Relaxed structures: Bi(0001) on TiO2(101) (rutile structure)

The metal film is strained to fit the substrate, and the learned potential PET-MAD placed it. DFT then relaxed the substrate's upper half and the film's two nearest planes, with the rest of the film rigid.

The substrate's slab alone (80 O and 40 Ti atoms), relaxed in r2SCAN+rVV10:
120
Lattice="0 4.5833 0 -27.2582 0 0 0 0 32.5784" pbc="T T F"
O -26.18 3.26 5.5
O -20.729 3.26 5.5
O -15.277 3.26 5.5
O -9.826 3.26 5.5
O -4.374 3.26 5.5
O -23.455 3.615 5.5
O -18.003 3.615 5.5
O -12.551 3.615 5.5
O -7.1 3.615 5.5
O -1.648 3.615 5.5
Ti -22.18 2.534 6.308
Ti -16.729 2.534 6.308
Ti -11.277 2.534 6.308
Ti -5.825 2.534 6.308
Ti -0.374 2.534 6.308
Ti -24.906 4.341 6.308
Ti -19.454 4.341 6.308
Ti -14.002 4.341 6.308
Ti -8.551 4.341 6.308
Ti -3.099 4.341 6.308
O -26.558 0.906 6.947
O -21.106 0.906 6.947
O -15.654 0.906 6.947
O -10.203 0.906 6.947
O -4.751 0.906 6.947
O -23.831 1.386 6.947
O -18.38 1.386 6.947
O -12.928 1.386 6.947
O -7.477 1.386 6.947
O -2.025 1.386 6.947
O -22.314 3.21 7.987
O -16.863 3.21 7.987
O -11.411 3.21 7.987
O -5.959 3.21 7.987
O -0.508 3.21 7.987
O -25.04 3.666 7.987
O -19.589 3.666 7.987
O -14.137 3.666 7.987
O -8.685 3.666 7.987
O -3.234 3.666 7.987
Ti -26.642 0.157 8.648
Ti -21.191 0.157 8.648
Ti -15.739 0.157 8.648
Ti -10.287 0.157 8.648
Ti -4.836 0.157 8.648
Ti -23.916 2.135 8.649
Ti -18.465 2.135 8.649
Ti -13.013 2.135 8.649
Ti -7.561 2.135 8.649
Ti -2.11 2.135 8.649
O -22.703 0.897 9.462
O -17.251 0.897 9.462
O -11.8 0.897 9.462
O -6.348 0.897 9.462
O -0.896 0.897 9.462
O -25.429 1.395 9.462
O -19.977 1.395 9.462
O -14.526 1.395 9.462
O -9.074 1.395 9.462
O -3.622 1.395 9.462
O -23.894 3.181 10.417
O -18.442 3.181 10.417
O -12.991 3.181 10.417
O -7.539 3.181 10.417
O -2.087 3.181 10.417
O -26.62 3.695 10.417
O -21.168 3.695 10.417
O -15.717 3.695 10.417
O -10.265 3.695 10.417
O -4.813 3.695 10.417
Ti -25.415 2.449 11.237
Ti -19.964 2.449 11.237
Ti -14.512 2.449 11.237
Ti -9.06 2.449 11.237
Ti -3.609 2.449 11.237
Ti -22.689 4.426 11.237
Ti -17.238 4.426 11.237
Ti -11.786 4.426 11.237
Ti -6.335 4.426 11.237
Ti -0.883 4.426 11.237
O -24.289 0.917 11.9
O -18.837 0.917 11.9
O -13.385 0.917 11.9
O -7.934 0.917 11.9
O -2.482 0.917 11.9
O -27.014 1.375 11.9
O -21.563 1.375 11.9
O -16.111 1.375 11.9
O -10.66 1.375 11.9
O -5.208 1.375 11.9
O -25.498 3.198 12.939
O -20.046 3.198 12.939
O -14.595 3.198 12.939
O -9.143 3.198 12.939
O -3.691 3.198 12.939
O -22.772 3.677 12.939
O -17.32 3.677 12.939
O -11.869 3.677 12.939
O -6.417 3.677 12.939
O -0.966 3.677 12.939
Ti -24.422 0.242 13.58
Ti -18.971 0.242 13.58
Ti -13.519 0.242 13.58
Ti -8.067 0.242 13.58
Ti -2.616 0.242 13.58
Ti -27.148 2.05 13.58
Ti -21.696 2.05 13.58
Ti -16.245 2.05 13.58
Ti -10.793 2.05 13.58
Ti -5.341 2.05 13.58
O -25.874 0.968 14.387
O -20.422 0.968 14.387
O -14.971 0.968 14.387
O -9.519 0.968 14.387
O -4.068 0.968 14.387
O -23.148 1.324 14.387
O -17.697 1.324 14.387
O -12.245 1.324 14.387
O -6.793 1.324 14.387
O -1.342 1.324 14.387

The strained film alone (42 Bi atoms), relaxed in r2SCAN+rVV10:
42
Lattice="0 4.5833 0 -27.2582 0 0 0 0 32.5784" pbc="T T F"
Bi -11.814 0.137 16.612
Bi -4.026 0.792 16.612
Bi -23.496 1.446 16.612
Bi -15.708 2.101 16.613
Bi -7.92 2.756 16.613
Bi -0.132 3.411 16.612
Bi -19.602 4.066 16.612
Bi -9.221 0.408 18.217
Bi -1.433 1.062 18.217
Bi -20.903 1.717 18.217
Bi -13.115 2.372 18.217
Bi -5.327 3.026 18.217
Bi -24.797 3.681 18.217
Bi -17.009 4.336 18.217
Bi -14.352 0.201 20.702
Bi -6.564 0.856 20.702
Bi -26.034 1.511 20.702
Bi -18.246 2.166 20.702
Bi -10.458 2.821 20.702
Bi -2.67 3.475 20.702
Bi -22.14 4.13 20.702
Bi -11.756 0.42 22.314
Bi -3.968 1.074 22.314
Bi -23.438 1.729 22.314
Bi -15.65 2.384 22.314
Bi -7.862 3.039 22.314
Bi -0.074 3.693 22.314
Bi -19.544 4.348 22.314
Bi -9.16 0.638 24.713
Bi -1.372 1.293 24.713
Bi -20.842 1.947 24.713
Bi -13.054 2.602 24.713
Bi -5.266 3.257 24.713
Bi -24.736 3.912 24.713
Bi -16.948 4.567 24.713
Bi -14.352 0.201 26.326
Bi -6.564 0.856 26.326
Bi -26.034 1.511 26.326
Bi -18.246 2.166 26.326
Bi -10.458 2.821 26.326
Bi -2.67 3.475 26.326
Bi -22.14 4.13 26.326
